Relaxed structures from a DFT study of a neutral Ga atom on Al's site in clean AlN(000-1)-2×2 with Al adatoms

They can include metastable forms and reference structures, such as a clean host or a free molecule. Learned potentials proposed many of the starting structures, and made any amorphous part.

A slab (Al62GaH18N63), relaxed in r2SCAN+rVV10 with the first 45 atoms held:
144
Lattice="10.7519 0 0 -5.3759 9.3114 0 0 0 27.5" pbc="T T F"
H 3.158 0.852 6
H 8.435 2.309 6
H -0.841 3.047 6
H -2.218 3.955 6
H 3.059 5.413 6
H 4.535 6.151 6
H 3.158 7.059 6
H -2.317 8.517 6
H -0.841 9.255 6
N 3.584 0 6.337
N -1.792 3.104 6.337
N 3.584 6.208 6.337
H 8.96 0 6.707
H 0.896 1.552 6.707
H 6.272 1.552 6.707
H 3.584 3.104 6.707
H 0.896 4.656 6.707
H 6.272 4.656 6.707
H -1.792 6.208 6.707
H -4.48 7.76 6.707
H 0.896 7.76 6.707
Al 3.584 0 8.287
Al 8.96 0 8.287
Al 0.896 1.552 8.287
Al 6.272 1.552 8.287
Al -1.792 3.104 8.287
Al 3.584 3.104 8.287
Al 0.896 4.656 8.287
Al 6.272 4.656 8.287
Al -1.792 6.208 8.287
Al 3.584 6.208 8.287
Al -4.48 7.76 8.287
Al 0.896 7.76 8.287
N 1.792 0 8.875
N 7.168 0 8.875
N -0.896 1.552 8.875
N 4.48 1.552 8.875
N 1.792 3.104 8.875
N 7.168 3.104 8.875
N -0.896 4.656 8.875
N 4.48 4.656 8.875
N -3.584 6.208 8.875
N 1.792 6.208 8.875
N -0.896 7.76 8.875
N 4.48 7.76 8.875
Al 1.785 3.105 10.746
Al 1.795 -0.001 10.762
Al 7.169 0.001 10.753
Al 4.483 1.544 10.762
Al 9.852 1.553 10.762
Al 7.17 3.102 10.762
Al -0.898 4.654 10.768
Al 4.481 4.664 10.755
Al -3.583 6.21 10.753
Al 1.795 6.205 10.762
Al -0.898 7.76 10.762
Al 4.48 7.759 10.768
N 3.584 3.106 11.33
N 8.96 0.002 11.381
N 0.895 1.551 11.37
N 6.275 1.552 11.382
N 8.958 3.101 11.385
N 0.898 4.656 11.382
N 6.272 4.655 11.37
N -1.792 6.21 11.381
N 3.583 6.206 11.386
N -4.478 7.761 11.382
N 0.896 7.758 11.369
N -1.793 9.308 11.386
Al 0.888 1.547 13.245
Al 6.28 4.66 13.245
Al 0.896 7.759 13.245
Al 8.959 0.002 13.266
Al 6.282 1.548 13.267
Ga 3.582 3.107 13.261
Al 8.958 3.102 13.271
Al 0.89 4.66 13.267
Al -1.793 6.21 13.266
Al 3.583 6.215 13.271
Al -4.478 7.76 13.267
Al -1.793 9.301 13.27
N 1.785 0.013 13.885
N 4.502 1.514 13.876
N -0.888 1.55 13.885
N 1.739 3.092 13.902
N 7.16 3.116 13.885
N -0.901 4.658 13.86
N 4.517 4.695 13.903
N 1.786 6.218 13.886
N 7.165 6.2 13.884
N -0.881 7.754 13.886
N 4.481 7.765 13.86
N 1.789 9.296 13.885
Al 4.482 1.549 15.741
Al -0.897 4.657 15.731
Al 4.48 7.761 15.731
Al 1.783 0.016 15.773
Al -0.88 1.552 15.773
Al 1.778 3.09 15.782
Al 7.159 3.119 15.773
Al 4.499 4.661 15.783
Al 1.783 6.223 15.774
Al 7.16 6.194 15.772
Al -0.879 7.759 15.773
Al 1.784 9.297 15.772
N 8.957 0.005 16.322
N 6.281 1.552 16.324
N 3.581 3.109 16.319
N 8.957 3.1 16.32
N 0.899 4.659 16.326
N -1.795 6.213 16.322
N 3.579 6.207 16.325
N -4.475 7.76 16.32
N -1.797 9.304 16.324
N 0.894 1.55 16.534
N 6.275 4.657 16.534
N 0.895 7.761 16.53
Al 3.638 0.096 18.179
Al 6.162 1.553 18.179
Al 3.639 3.009 18.175
Al -1.737 3.201 18.177
Al 0.782 4.658 18.18
Al -1.737 6.112 18.177
Al 3.638 6.307 18.18
Al 6.161 7.76 18.177
Al 3.639 9.216 18.177
Al 0.895 1.551 18.52
Al 6.273 4.657 18.52
Al 0.895 7.761 18.519
N 4.48 1.553 18.746
N -0.898 4.656 18.752
N 4.481 7.762 18.752
N 7.23 0.108 18.937
N 9.732 1.553 18.936
N 7.23 2.997 18.937
N 1.853 3.212 18.934
N 4.356 4.657 18.934
N 1.853 6.102 18.938
N -3.523 6.316 18.936
N -1.02 7.76 18.937
N -3.522 9.204 18.937
Al 2.688 4.656 19.749
Al 8.065 1.553 19.751
Al -2.689 7.759 19.751
